Computed properties of Li3Ag2HgAt6 (P31m)

This crystal was derived from LiAgAt2 (P3m1; itself a constructed crystal) by replacing 33.3% of the Ag by Au in an ordered pattern, then replacing Au by Hg.

r2SCAN: meta-GGA DFT (our DFT code), gave the structure
HSE06: hybrid DFT (our DFT code), relaxed for itself
PBEsol: plane-wave DFT (our DFT code), relaxed for itself

Computing times, on virtual CPUs of a shared Intel Xeon server
Method | k-points | One run
r2SCAN (our DFT code) | 5×5×5 | 3.9 min on 6 CPUs
r2SCAN (VASP) | 5×5×5 | not given
PBEsol (our DFT code) | 5×5×5 | 2.5 min on 6 CPUs
r2SCAN+SOC (our DFT code) | 5×5×5 | 4.6 min on 8 CPUs
HSE06 (our DFT code) | 5×5×5 | 6.1 min on 16 CPUs
One run is the wall time to compute the 12-atom cell from scratch, at fixed geometry with those k-points, plus any analysis of its bands, orbitals and charges, which differs between methods.

Spin-orbit coupling splits the 6p bands of At by 2 eV or more, so the gaps, masses and densities of states of a method without it are rough. HSE06 tends to make a metal's bands too wide and its moments too large, so a GGA is often nearer to measurement. The density of states is a broadened average over interpolated bands, and can be 20% or more from the value at the Fermi level itself.

{"space_group": "P31m (No. 157)", "abc_angstrom": [8.442, 8.442, 7.697], "angles": [90, 90, 120], "sites": [["Li", "3c", 0, 0.6631, 0.9949], ["Hg", "1a", 0, 0, 0.4895], ["Ag", "2b", 0.3333, 0.6667, 0.5118], ["At", "3c", 0, 0.6395, 0.3716], ["At", "1a", 0, 0, 0.9152], ["At", "2b", 0.3333, 0.6667, 0.8909]]}

At 0 K, the machine-learned potential PET-MAD-S 1.6 finds no imaginary vibration at the zone centre.

Method | Formation energy (eV/atom) | Volume per atom (Å³) | Density of states within 0.4 eV of E_F (states/eV per atom)
r2SCAN | −0.818 | 39.58 | 0.23
HSE06 | −0.916 | 39.78 | 0.22
PBEsol | −0.627 | 37.52 | 0.22

It has no band gap in r2SCAN, and the states at the Fermi level are mainly At p and Hg s. It has none in HSE06 either.